Relaxed surfaces of Pd3AgBi (P21/m)

Miller indices refer to the conventional cell with roughly a = 5.1 Å, b = 4.6 Å, c = 7.6 Å, beta = 108.5°. A slab's termination, or an adsorbate's site, needn't be the most stable one. Unless it was free, the lattice is the bulk crystal's, which may come from another functional.

A (10-1) slab (6 Ag, 6 Bi and 18 Pd atoms), relaxed in PBEsol:
30
Lattice="4.6309 0 0 0 7.6613 0 0 0 28.0555" pbc="T T F"
Bi 3.473 5.253 7.325
Pd 1.158 3.737 7.716
Pd 3.473 0.127 8.35
Pd 1.158 6.303 8.629
Ag 3.473 2.836 8.971
Ag 1.158 1.36 9.283
Pd 3.473 5.577 10.093
Pd 1.158 3.956 10.413
Pd 3.473 0.73 10.968
Bi 1.158 6.736 11.36
Bi 3.473 3.425 11.98
Pd 1.158 1.762 12.264
Pd 3.473 6.155 12.988
Pd 1.158 4.506 13.26
Ag 3.473 1.143 13.797
Ag 1.158 7.294 14.259
Pd 3.473 3.931 14.796
Pd 1.158 2.282 15.067
Pd 3.473 6.675 15.792
Bi 1.158 5.012 16.076
Bi 3.473 1.701 16.696
Pd 1.158 0.046 17.087
Pd 3.473 4.481 17.642
Pd 1.158 2.86 17.962
Ag 3.473 7.077 18.772
Ag 1.158 5.6 19.085
Pd 3.473 2.134 19.426
Pd 1.158 0.649 19.705
Pd 3.473 4.7 20.339
Bi 1.158 3.184 20.731

A (20-1) slab (10 Ag, 10 Bi and 30 Pd atoms), relaxed in PBEsol:
50
Lattice="4.6309 0 0 0 14.4053 0 0 0 25.4513" pbc="T T F"
Ag 3.473 4.226 7.228
Bi 3.473 12.999 7.305
Pd 3.473 1.399 7.517
Pd 3.473 7.099 7.493
Pd 3.473 10.104 7.509
Bi 1.158 8.599 7.879
Ag 1.158 2.854 7.965
Pd 1.158 5.631 8.091
Pd 1.158 11.571 8.153
Pd 1.158 14.389 8.199
Pd 3.473 2.842 9.768
Bi 3.473 5.728 9.835
Ag 3.473 11.469 9.84
Pd 3.473 14.312 9.838
Pd 3.473 8.642 9.87
Bi 1.158 1.401 10.624
Pd 1.158 4.253 10.633
Pd 1.158 7.204 10.559
Ag 1.158 10.097 10.567
Pd 1.158 12.898 10.642
Ag 3.473 4.185 12.284
Pd 3.473 7.126 12.281
Pd 3.473 10.048 12.302
Pd 3.473 1.412 12.382
Bi 3.473 12.937 12.384
Pd 1.158 5.698 13.069
Bi 1.158 8.578 13.068
Pd 1.158 11.468 13.149
Ag 1.158 2.925 13.167
Pd 1.158 14.389 13.17
Pd 3.473 2.857 14.818
Bi 3.473 5.709 14.828
Pd 3.473 8.617 14.809
Ag 3.473 11.418 14.884
Pd 3.473 14.311 14.892
Bi 1.158 1.383 15.616
Pd 1.158 7.203 15.613
Ag 1.158 10.047 15.612
Pd 1.158 12.873 15.581
Pd 1.158 4.268 15.683
Pd 3.473 7.126 17.252
Pd 3.473 9.944 17.298
Pd 3.473 1.479 17.361
Ag 3.473 4.257 17.487
Bi 3.473 12.916 17.572
Pd 1.158 5.711 17.935
Pd 1.158 11.411 17.942
Pd 1.158 0.011 17.958
Bi 1.158 8.516 18.146
Ag 1.158 2.884 18.224

A (100) slab (6 Ag, 6 Bi and 18 Pd atoms), relaxed in PBEsol:
30
Lattice="4.6309 0 0 0 7.603 0 0 0 28.0814" pbc="T T F"
Pd 3.473 0.84 7.524
Ag 1.158 2.371 7.523
Bi 3.473 5.726 8.091
Pd 1.158 7.316 8.594
Pd 3.473 3.024 9.05
Pd 1.158 4.623 9.36
Pd 3.473 0.185 10.146
Bi 1.158 1.889 10.378
Ag 3.473 5.047 10.967
Pd 1.158 6.715 11.35
Pd 3.473 2.454 11.99
Ag 1.158 4.136 12.276
Bi 3.473 7.318 12.936
Pd 1.158 1.375 13.273
Pd 3.473 4.592 13.848
Pd 1.158 6.246 14.234
Pd 3.473 1.861 14.808
Bi 1.158 3.521 15.145
Ag 3.473 6.702 15.806
Pd 1.158 0.781 16.091
Pd 3.473 4.123 16.732
Ag 1.158 5.791 17.114
Bi 3.473 1.346 17.703
Pd 1.158 3.051 17.935
Pd 3.473 6.215 18.722
Pd 1.158 0.212 19.031
Pd 3.473 3.522 19.488
Bi 1.158 5.112 19.99
Ag 3.473 0.864 20.559
Pd 1.158 2.395 20.557

A (010) slab (6 Ag, 6 Bi and 18 Pd atoms), relaxed in PBEsol:
30
Lattice="5.0484 0 0 -2.4361 7.2021 0 0 0 26.0373" pbc="T T F"
Bi 3.375 1.405 7.193
Ag 0.843 3.012 7.229
Pd 3.383 4.365 7.298
Pd 0.907 5.765 7.337
Pd -1.635 7.181 7.255
Pd 1.649 1.45 9.504
Pd -0.82 2.852 9.52
Pd 4.208 0.018 9.556
Ag 1.746 4.233 9.572
Bi -0.793 5.788 9.56
Bi 3.374 1.436 11.827
Pd 0.82 0.031 11.879
Ag 0.842 2.959 11.861
Pd 3.413 4.338 11.866
Pd 0.969 5.739 11.869
Pd 1.644 1.463 14.168
Pd -0.801 2.864 14.171
Ag 1.77 4.243 14.176
Bi -0.762 5.766 14.21
Pd 1.792 7.172 14.158
Bi 3.406 1.414 16.477
Ag 0.867 2.97 16.465
Pd 3.432 4.35 16.517
Pd 0.963 5.752 16.533
Pd -1.596 7.185 16.482
Pd 1.706 1.437 18.701
Pd -0.77 2.837 18.739
Pd 4.247 0.021 18.782
Ag 1.77 4.19 18.809
Bi -0.762 5.797 18.844

A (001) slab (4 Ag, 4 Bi and 12 Pd atoms), relaxed in PBEsol with the first 8 atoms held:
20
Lattice="4.6309 0 0 0 5.0484 0 0 0 27.4581" pbc="T T F"
Pd 1.158 4.23 11.544
Pd 3.473 0.818 11.602
Pd 1.158 1.65 13.026
Bi 3.473 3.385 13.004
Pd 1.158 4.249 14.432
Ag 3.473 0.851 14.542
Ag 1.158 1.762 15.807
Pd 3.473 3.412 15.917
Ag 3.473 3.202 7.382
Pd 1.158 1.698 7.479
Ag 1.158 4.216 8.534
Pd 3.473 0.746 8.674
Pd 3.473 3.413 10.114
Bi 1.158 1.669 10.167
Bi 1.158 4.297 17.321
Pd 3.473 0.981 17.362
Pd 1.158 1.868 18.749
Pd 3.473 3.449 18.878
Pd 1.158 4.437 20.046
Bi 3.473 0.967 20.185

A (10-3) slab (10 Ag, 10 Bi and 30 Pd atoms), relaxed in PBEsol:
50
Lattice="4.6309 0 0 0 14.608 0 0 0 25.3168" pbc="T T F"
Bi 1.158 9.429 7.301
Ag 1.158 12.454 7.389
Pd 1.158 0.769 7.588
Pd 1.158 3.786 7.576
Pd 1.158 6.602 7.586
Bi 3.473 2.305 7.866
Ag 3.473 13.828 7.889
Pd 3.473 5.246 8.07
Pd 3.473 10.888 8.066
Pd 3.473 8 8.162
Pd 1.158 10.904 9.737
Pd 1.158 13.823 9.774
Pd 1.158 2.209 9.933
Bi 1.158 5.165 9.928
Ag 1.158 8.098 9.938
Pd 3.473 0.784 10.267
Pd 3.473 3.636 10.499
Ag 3.473 9.492 10.541
Pd 3.473 6.622 10.644
Bi 3.473 12.4 10.575
Bi 1.158 0.64 12.177
Pd 1.158 12.345 12.249
Pd 1.158 9.503 12.275
Ag 1.158 3.649 12.39
Pd 1.158 6.602 12.43
Pd 3.473 2.085 12.887
Ag 3.473 5.037 12.927
Pd 3.473 13.791 13.041
Bi 3.473 8.046 13.14
Pd 3.473 10.95 13.068
Pd 1.158 2.064 14.673
Bi 1.158 10.894 14.742
Pd 1.158 5.05 14.817
Ag 1.158 13.803 14.775
Pd 1.158 7.902 15.049
Ag 3.473 0.589 15.379
Bi 3.473 3.521 15.388
Pd 3.473 6.477 15.384
Pd 3.473 9.472 15.542
Pd 3.473 12.39 15.58
Pd 1.158 0.686 17.154
Pd 1.158 3.44 17.246
Pd 1.158 12.407 17.25
Ag 1.158 9.466 17.428
Bi 1.158 6.382 17.451
Pd 3.473 2.085 17.731
Pd 3.473 4.901 17.741
Pd 3.473 7.917 17.729
Ag 3.473 10.84 17.928
Bi 3.473 13.865 18.015

A (21-1) slab (10 Ag, 10 Bi and 30 Pd atoms), relaxed in PBEsol:
50
Lattice="8.9023 0 0 -2.7028 8.5343 0 0 0 23.7831" pbc="T T F"
Bi 0.369 3.038 7.229
Ag 2.25 8.176 7.286
Pd 2.67 1.276 7.396
Pd 6.942 4.683 7.424
Ag 5.342 2.414 7.504
Pd 4.598 6.329 7.462
Bi -1.701 7.494 7.545
Pd 3.003 4.026 7.73
Pd 0.631 5.803 7.734
Pd 7.572 0.645 7.76
Pd 0.784 1.157 9.49
Ag 7.335 2.861 9.481
Pd 5.132 4.519 9.511
Bi 2.775 6.247 9.482
Pd 0.393 7.977 9.49
Pd 5.746 0.53 9.845
Bi 3.431 2.271 9.898
Pd 1.059 3.927 9.882
Ag -1.145 5.652 9.874
Pd 5.479 7.366 9.851
Bi 7.897 1.007 11.686
Pd 5.565 2.707 11.738
Pd 3.21 4.436 11.731
Ag 0.849 6.177 11.729
Pd -1.369 7.85 11.7
Pd -0.747 3.845 12.045
Ag 3.969 0.374 12.055
Pd 1.608 2.115 12.052
Bi 5.823 5.544 12.097
Pd 3.484 7.236 12.083
Ag 5.963 0.9 13.909
Pd 3.759 2.624 13.901
Bi 1.387 4.28 13.886
Pd -0.928 6.022 13.938
Pd 5.538 7.72 13.932
Bi 2.043 0.304 14.301
Pd -0.314 2.033 14.273
Ag 6.385 3.69 14.302
Pd 4.034 5.394 14.294
Pd 1.722 7.109 14.293
Pd 4.187 0.749 16.05
Pd 6.148 5.906 16.023
Pd 1.815 2.526 16.053
Bi 3.816 7.592 16.238
Pd 0.22 0.223 16.321
Ag -0.524 4.138 16.279
Pd 6.778 1.868 16.359
Pd 2.148 5.275 16.387
Ag -0.134 6.91 16.497
Bi 4.449 3.514 16.554

A (011) slab (6 Ag, 6 Bi and 18 Pd atoms), relaxed in PBEsol:
30
Lattice="5.0484 0 0 -2.4361 8.5625 0 0 0 25.7451" pbc="T T F"
Bi 1.625 0.715 7.394
Ag 0.862 5.593 7.751
Pd 4.183 1.91 8.092
Pd -1.61 6.808 8.433
Pd 1.628 3.097 8.797
Pd 0.988 7.979 9.112
Pd -0.843 4.292 9.484
Pd 0.825 0.648 10.014
Ag 1.774 5.437 10.293
Bi 3.367 1.831 10.746
Bi -0.751 6.739 11.094
Ag 0.829 3.127 11.555
Pd 1.788 7.913 11.9
Pd 3.403 4.277 12.272
Pd 1.643 0.592 12.719
Pd 0.969 5.466 13.026
Pd 4.258 1.78 13.473
Pd -1.612 6.707 13.845
Ag 1.783 2.931 14.191
Bi 0.927 7.881 14.651
Bi -0.754 4.227 14.999
Ag 0.838 0.621 15.452
Pd 1.788 5.41 15.731
Pd 3.455 1.766 16.261
Pd -0.812 6.642 16.634
Pd 0.984 2.961 16.948
Pd 1.786 7.813 17.312
Pd 3.478 4.148 17.653
Ag 1.75 0.465 17.994
Bi 0.987 5.343 18.351

A (112) slab (10 Ag, 10 Bi and 30 Pd atoms), relaxed in PBEsol:
50
Lattice="6.8507 0 0 -2.3852 11.1196 0 0 0 23.684" pbc="T T F"
Bi -1.014 7.613 7.21
Ag 3.863 9.966 7.294
Pd 4.495 0.978 7.421
Pd 2.703 3.147 7.426
Pd 0.872 5.529 7.386
Ag 1.712 0.503 7.496
Bi -0.19 2.864 7.511
Pd 4.904 5.023 7.706
Pd 3.035 7.291 7.68
Pd 1.162 9.452 7.666
Pd 6.457 0.624 9.416
Bi 2.711 5.076 9.411
Pd -1.063 9.528 9.37
Pd 4.561 2.853 9.508
Ag 0.807 7.374 9.506
Bi 3.542 0.17 9.848
Pd 1.736 2.364 9.849
Pd -0.124 4.593 9.824
Pd 4.937 6.851 9.845
Ag 3.058 9.02 9.792
Pd 1.379 0.228 11.687
Bi -0.447 2.424 11.659
Ag 4.531 4.749 11.716
Pd 2.69 6.891 11.659
Pd 0.903 9.074 11.663
Pd 3.563 2.045 12.021
Pd 1.775 4.229 12.025
Ag -0.065 6.371 11.968
Bi 4.912 8.696 12.025
Pd 3.087 10.891 11.997
Pd -0.472 4.268 13.839
Pd 2.729 8.756 13.835
Bi 0.923 10.95 13.836
Ag 1.408 2.1 13.892
Pd 4.59 6.526 13.86
Ag 3.659 3.745 14.178
Pd -0.095 8.266 14.176
Pd 5.528 1.591 14.314
Bi 1.755 6.044 14.273
Pd -1.992 10.496 14.268
Pd 3.304 1.667 16.018
Pd 1.431 3.829 16.004
Pd -0.439 6.097 15.978
Bi 4.656 8.255 16.173
Ag 2.753 10.617 16.188
Pd 3.593 5.59 16.298
Pd 1.763 7.972 16.258
Pd -0.029 10.142 16.263
Ag 0.603 1.154 16.39
Bi 5.479 3.507 16.474

A (101) slab (6 Ag, 6 Bi and 18 Pd atoms), relaxed in PBEsol with the first 12 atoms held:
30
Lattice="4.6309 0 0 0 10.387 0 0 0 24.7784" pbc="T T F"
Ag 3.473 8.942 10.547
Pd 1.158 3.068 10.73
Bi 3.473 1.447 11.196
Bi 1.158 5.828 11.442
Pd 3.473 4.207 11.907
Ag 1.158 8.721 12.09
Pd 3.473 7.094 12.628
Pd 1.158 1.079 12.824
Pd 3.473 9.834 13.314
Pd 1.158 3.819 13.51
Ag 3.473 2.192 14.048
Pd 1.158 6.706 14.231
Pd 1.158 9.723 7.503
Bi 3.473 8.184 7.747
Bi 1.158 2.148 7.961
Pd 3.473 0.592 8.465
Ag 1.158 5.039 8.586
Pd 3.473 3.424 9.108
Pd 1.158 7.762 9.375
Pd 3.473 6.168 9.748
Pd 1.158 0.228 10.07
Bi 3.473 5.118 14.655
Bi 1.158 9.496 15.093
Pd 3.473 7.896 15.385
Ag 1.158 2 15.749
Pd 3.473 0.402 16.006
Pd 1.158 4.674 16.329
Pd 3.473 3.211 16.605
Pd 1.158 7.307 16.837
Ag 3.473 5.93 17.454

A (11-3) slab (10 Ag, 10 Bi and 30 Pd atoms), relaxed in PBEsol:
50
Lattice="6.8507 0 0 2.515 11.2106 0 0 0 23.7522" pbc="T T F"
Bi 6.93 4.61 7.307
Ag 2.027 6.9 7.267
Pd 5.085 2.332 7.419
Pd 3.937 9.095 7.436
Pd 3.272 0.217 7.482
Bi 0.484 0.576 7.588
Pd 4.165 5.006 7.745
Ag 7.909 9.489 7.694
Pd 2.344 2.808 7.751
Pd 6.111 7.284 7.77
Pd 1.927 5.002 9.427
Pd 5.137 0.474 9.492
Pd 7.006 2.737 9.496
Bi 3.899 7.223 9.501
Ag 5.763 9.526 9.468
Pd 7.906 7.685 9.843
Bi 4.165 3.194 9.888
Pd 6.06 5.405 9.914
Pd 2.964 9.966 9.857
Ag 2.306 0.912 9.969
Ag 6.929 0.945 11.621
Pd 1.943 3.161 11.667
Pd 3.844 5.412 11.718
Pd 5.695 7.618 11.695
Bi 7.613 9.853 11.726
Bi 7.858 5.838 12.026
Pd 4.776 10.279 12.035
Pd 4.162 1.319 12.085
Ag 6.027 3.536 12.132
Pd 2.926 8.074 12.057
Ag 3.8 3.569 13.784
Pd 2.561 10.286 13.838
Bi 1.941 1.286 13.864
Pd 5.656 5.725 13.896
Pd 7.565 8.006 13.91
Pd 5.95 1.744 14.256
Pd 0.968 4.006 14.26
Ag 2.857 6.166 14.285
Bi 4.722 8.468 14.251
Pd 6.693 10.689 14.325
Pd 3.761 1.673 16.002
Pd 2.51 8.407 15.982
Pd 4.455 10.685 16.007
Ag 7.562 6.203 16.058
Bi 5.621 3.905 16.164
Pd 1.02 2.148 16.334
Pd 2.833 4.263 16.27
Pd 4.683 6.596 16.316
Bi 8.542 11.081 16.445
Ag 6.594 8.791 16.485
